Relaxed surfaces of Zn4SeTe3 (P-43m)

Miller indices refer to the conventional cell with roughly a = 6.0 Å. A slab's termination, or an adsorbate's site, needn't be the most stable one. Unless it was free, the lattice is the bulk crystal's, which may come from another functional.

A (110) slab (3 Se, 9 Te and 12 Zn atoms), relaxed in r2SCAN with the first 8 atoms held:
24
Lattice="6.0049 0 0 0 8.4922 0 0 0 24.9538" pbc="T T F"
Se 0 0 11.376
Zn 4.559 2.045 11.376
Te 0 4.246 11.376
Zn 4.559 6.448 11.376
Zn 1.446 0 13.421
Te 3.002 2.123 13.499
Te 3.002 6.369 13.499
Zn 1.446 4.246 13.578
Te 0.152 0 6.907
Se 0.095 4.246 7.12
Zn 4.974 2.184 7.628
Zn 4.974 6.308 7.628
Zn 1.36 0 9.247
Zn 1.447 4.246 9.159
Te 2.977 2.101 9.261
Te 2.977 6.391 9.261
Te 5.971 0 15.596
Se 5.953 4.246 15.562
Zn 4.491 2.205 15.718
Zn 4.491 6.287 15.718
Zn 1.778 4.246 17.126
Zn 1.978 0 17.21
Te 3.099 2.189 17.948
Te 3.099 6.303 17.948

A (210) slab (8 Se, 24 Te and 32 Zn atoms), relaxed in r2SCAN:
64
Lattice="12.0098 0 0 0 13.4274 0 0 0 25.0019" pbc="T T F"
Te 2.997 6.62 6.81
Se 11.798 13.275 7.071
Zn 11.053 1.702 8.214
Te 6.257 4.227 8.235
Zn 1.928 8.398 8.19
Te 3.067 10.718 8.225
Te 9.157 10.702 8.154
Te 0.14 4.036 8.263
Zn 4.355 2.781 8.731
Zn 1.243 12.496 8.718
Zn 4.388 6.072 8.825
Zn 7.343 9.216 8.93
Zn 10.967 5.858 9.571
Zn 7.969 12.493 9.59
Te 8.958 1.415 9.818
Se 0.014 8.048 9.809
Te 2.795 1.238 9.855
Se 5.741 7.998 10.017
Zn 10.548 10.01 10.381
Zn 4.298 10.087 10.408
Zn 1.31 3.372 10.531
Zn 7.305 3.389 10.512
Te 2.995 5.359 11.083
Te 8.949 5.399 11.15
Te 11.982 12.112 11.073
Te 5.943 12.082 11.158
Zn 4.485 0.801 11.838
Zn 1.429 7.387 11.751
Zn 10.488 0.732 11.877
Zn 7.345 7.422 11.855
Te 8.953 9.406 12.429
Se 5.934 2.702 12.479
Se 11.939 2.669 12.523
Te 2.948 9.392 12.573
Zn 4.483 4.639 13.125
Zn 1.34 11.377 13.147
Zn 10.49 4.569 13.164
Zn 7.434 11.411 13.251
Te 11.948 6.716 13.844
Te 8.999 0.012 13.919
Te 5.977 6.686 13.929
Te 2.944 13.399 13.852
Zn 1.3 1.982 14.49
Zn 7.315 1.999 14.471
Zn 10.303 8.711 14.594
Zn 4.543 8.788 14.621
Se 11.746 10.8 14.985
Te 8.8 4.133 15.146
Te 2.954 3.956 15.184
Se 6.019 10.751 15.192
Zn 1.964 6.305 15.412
Zn 4.962 12.941 15.431
Zn 1.338 9.582 16.072
Zn 10.393 12.726 16.177
Zn 10.36 2.59 16.27
Zn 7.248 6.303 16.284
Te 6.145 1.335 16.738
Te 0.252 1.144 16.767
Zn 5.048 3.669 16.788
Te 3.152 8.096 16.848
Te 9.072 8.08 16.777
Zn 7.933 10.4 16.812
Se 5.793 5.523 17.931
Te 9.002 12.178 18.192

A (100) slab (3 Se, 9 Te and 12 Zn atoms), relaxed in r2SCAN with the first 14 atoms held:
24
Lattice="6.0049 0 0 0 6.0049 0 0 0 32.2747" pbc="T T F"
Te 3.002 0 11.578
Te 0 3.002 11.578
Zn 4.559 1.446 13.135
Zn 1.446 4.559 13.135
Se 0 0 14.581
Te 3.002 3.002 14.581
Zn 1.446 1.446 16.026
Zn 4.559 4.559 16.026
Te 3.002 0 17.583
Te 0 3.002 17.583
Zn 4.559 1.446 19.14
Zn 1.446 4.559 19.14
Se 0 0 20.586
Te 3.002 3.002 20.586
Te 3.156 2.849 8.355
Zn 1.433 4.572 8.398
Se 5.853 0.152 8.649
Zn 1.492 1.494 10.003
Zn 4.511 4.513 10.003
Zn 1.436 1.433 22.049
Zn 4.572 4.569 22.049
Te 0.216 3.207 23.662
Te 2.798 5.789 23.662
Zn 4.437 1.568 23.784

A (331) slab (8 Se, 24 Te and 32 Zn atoms), relaxed in r2SCAN with the first 27 atoms held:
64
Lattice="8.4922 0 0 4.2461 18.5084 0 0 0 24.3369" pbc="T T F"
Zn 2.202 3.463 9.987
Zn 6.291 3.463 9.987
Zn 4.246 12.592 10.038
Se 4.246 4.871 10.319
Te 8.492 4.871 10.319
Te 6.369 14.125 10.319
Te 10.615 14.125 10.319
Zn 8.492 18.472 11.263
Zn 2.202 9.308 11.365
Zn 6.291 9.308 11.365
Zn 4.246 18.436 11.416
Te 2.123 1.461 11.696
Te 6.369 1.461 11.696
Se 4.246 10.715 11.696
Te 8.492 10.715 11.696
Zn 4.246 5.809 12.64
Zn 6.291 15.153 12.742
Zn 10.694 15.153 12.742
Zn 8.492 5.773 12.793
Te 2.123 7.306 13.074
Te 6.369 7.306 13.074
Se 4.246 16.56 13.074
Te 8.492 16.56 13.074
Zn 4.246 11.653 14.018
Zn 2.045 2.489 14.12
Zn 6.448 2.489 14.12
Zn 8.492 11.617 14.171
Te 2.191 2.74 7.387
Te 6.301 2.74 7.387
Te 4.246 12.055 7.385
Se 8.492 11.905 7.514
Zn 6.419 10.759 7.746
Zn 10.565 10.759 7.746
Zn 4.246 1.299 7.838
Zn 8.492 1.524 7.792
Te 2.166 8.356 8.733
Te 6.326 8.356 8.733
Te 4.246 17.616 8.738
Se 8.492 17.59 8.834
Zn 6.446 16.338 9.115
Zn 10.538 16.338 9.115
Zn 4.246 6.923 9.195
Zn 8.492 7.102 9.186
Zn 8.492 12.598 9.893
Se 8.492 3.901 14.321
Te 4.246 3.912 14.368
Te 6.365 13.158 14.396
Te 10.62 13.158 14.396
Zn 4.246 17.696 15.537
Zn 2.054 8.529 15.625
Zn 6.438 8.529 15.625
Zn 8.492 17.777 15.604
Se 8.492 9.835 15.768
Te 4.246 9.926 15.928
Te 2.086 0.679 15.953
Te 6.407 0.679 15.953
Zn 8.492 5.394 16.259
Zn 4.246 5.581 16.382
Zn 6.43 14.842 16.407
Zn 10.554 14.842 16.407
Se 8.492 15.803 17.109
Te 2.058 6.475 17.319
Te 6.434 6.475 17.319
Te 4.246 15.769 17.373

A (110) slab (6 Se, 18 Te and 24 Zn atoms), relaxed in r2SCAN:
48
Lattice="8.4922 0 0 0 12.0098 0 0 0 27.1554" pbc="T T F"
Te 2.194 8.962 6.99
Te 6.298 8.962 6.99
Zn 0 9.982 7.725
Zn 4.246 10.193 7.852
Te 0 5.914 9.08
Se 4.246 6.046 9.212
Zn 2.188 7.368 9.157
Zn 6.304 7.368 9.157
Te 0 0.095 9.268
Se 4.246 0.042 9.451
Zn 2.21 1.26 9.91
Zn 6.282 1.26 9.91
Zn 4.246 4.82 11.249
Te 2.085 9.05 11.35
Te 6.407 9.05 11.35
Zn 0 4.827 11.39
Te 2.128 3.2 11.531
Te 6.364 3.2 11.531
Zn 4.246 10.498 11.556
Zn 0 10.63 11.609
Zn 2.035 7.583 13.516
Zn 6.457 7.583 13.516
Se 0 0.118 13.592
Te 4.246 0.117 13.602
Zn 2.035 1.578 13.64
Zn 6.457 1.578 13.64
Se 0 6.123 13.564
Te 4.246 6.122 13.554
Zn 0 4.626 15.546
Zn 4.246 4.493 15.599
Te 2.128 9.205 15.625
Te 6.364 9.205 15.625
Te 2.085 3.045 15.806
Te 6.407 3.045 15.806
Zn 0 10.832 15.765
Zn 4.246 10.825 15.907
Zn 2.21 7.265 17.245
Zn 6.282 7.265 17.245
Se 4.246 6.047 17.705
Se 4.246 0.041 17.944
Te 0 6.1 17.888
Zn 2.188 1.363 17.998
Zn 6.304 1.363 17.998
Te 0 11.919 18.076
Zn 4.246 4.188 19.303
Zn 0 3.977 19.431
Te 2.194 2.957 20.165
Te 6.298 2.957 20.165
